Relaxed surfaces of La6Ca6NiGe11 (P21/m)

Miller indices refer to the conventional cell with roughly a = 18.2 Å, b = 12.3 Å, c = 6.0 Å, beta = 112.3°. A slab's termination, or an adsorbate's site, needn't be the most stable one. Unless it was free, the lattice is the bulk crystal's, which may come from another functional.

A (001) slab (24 Ca, 44 Ge, 24 La and 4 Ni atoms, net moment 0.7 μB), relaxed in r2SCAN:
96
Lattice="12.2538 0 0 0 18.1397 0 0 0 24.3849" pbc="T T F"
La 3.063 2.316 7.874
La 3.063 6.786 7.886
La 7.22 11.501 7.918
La 11.161 11.501 7.918
La 7.208 15.726 7.902
La 11.173 15.726 7.902
Ca 7.177 2.293 7.983
Ca 11.204 2.293 7.983
Ca 7.181 6.812 7.996
Ca 11.199 6.812 7.996
Ca 3.063 11.36 8.089
Ca 3.063 15.864 8.092
Ge 0.971 4.56 8.549
Ge 5.155 4.56 8.549
Ge 1.004 9.105 8.547
Ge 5.123 9.105 8.547
Ge 9.19 9.117 8.527
Ge 0.991 18.136 8.533
Ge 5.136 18.136 8.533
Ge 9.19 18.112 8.517
Ge 9.19 4.549 8.578
Ge 1.081 13.616 8.695
Ge 5.046 13.616 8.695
Ni 9.19 13.621 8.733
Ni 3.063 4.513 9.735
Ge 3.063 0.013 10.219
Ge 7.2 4.548 10.209
Ge 11.181 4.548 10.209
Ge 3.063 9.071 10.228
Ge 7.127 9.107 10.201
Ge 11.253 9.107 10.201
Ge 7.175 13.624 10.21
Ge 11.206 13.624 10.21
Ge 7.141 18.125 10.179
Ge 11.24 18.125 10.179
Ge 3.063 13.607 10.346
Ca 9.19 2.25 10.893
La 1.088 2.377 10.924
La 5.039 2.377 10.924
Ca 9.19 6.854 10.932
La 1.075 6.715 10.965
La 5.052 6.715 10.965
Ca 1.027 11.328 10.977
Ca 5.1 11.328 10.977
La 9.19 11.372 11.015
Ca 0.998 15.882 10.98
Ca 5.128 15.882 10.98
La 9.19 15.859 11
La 3.063 0.014 13.385
La 3.063 4.501 13.37
Ca 7.154 4.544 13.408
Ca 11.226 4.544 13.408
La 7.202 9.158 13.42
La 11.179 9.158 13.42
Ca 7.125 18.13 13.404
Ca 11.255 18.13 13.404
Ca 3.063 9.019 13.453
La 7.215 13.496 13.461
La 11.166 13.496 13.461
Ca 3.063 13.623 13.492
Ge 9.19 2.266 14.039
Ge 1.048 2.249 14.175
Ge 5.079 2.249 14.175
Ge 1 6.766 14.184
Ge 5.127 6.766 14.184
Ge 9.19 6.802 14.157
Ge 1.073 11.325 14.176
Ge 5.054 11.325 14.176
Ge 1.014 15.888 14.206
Ge 5.113 15.888 14.206
Ge 9.19 15.859 14.166
Ni 9.19 11.36 14.65
Ni 3.063 2.252 15.652
Ge 7.208 2.257 15.69
Ge 11.173 2.257 15.69
Ge 7.131 6.768 15.838
Ge 11.25 6.768 15.838
Ge 3.063 11.323 15.807
Ge 7.098 11.313 15.836
Ge 11.282 11.313 15.836
Ge 3.063 6.756 15.858
Ge 3.063 15.901 15.868
Ge 7.118 15.876 15.852
Ge 11.263 15.876 15.852
Ca 9.19 0.008 16.293
Ca 9.19 4.513 16.296
Ca 1.054 9.061 16.389
Ca 5.072 9.061 16.389
Ca 1.05 13.58 16.402
Ca 5.077 13.58 16.402
La 1.081 0.146 16.483
La 5.046 0.146 16.483
La 1.093 4.371 16.467
La 5.034 4.371 16.467
La 9.19 9.087 16.499
La 9.19 13.557 16.511
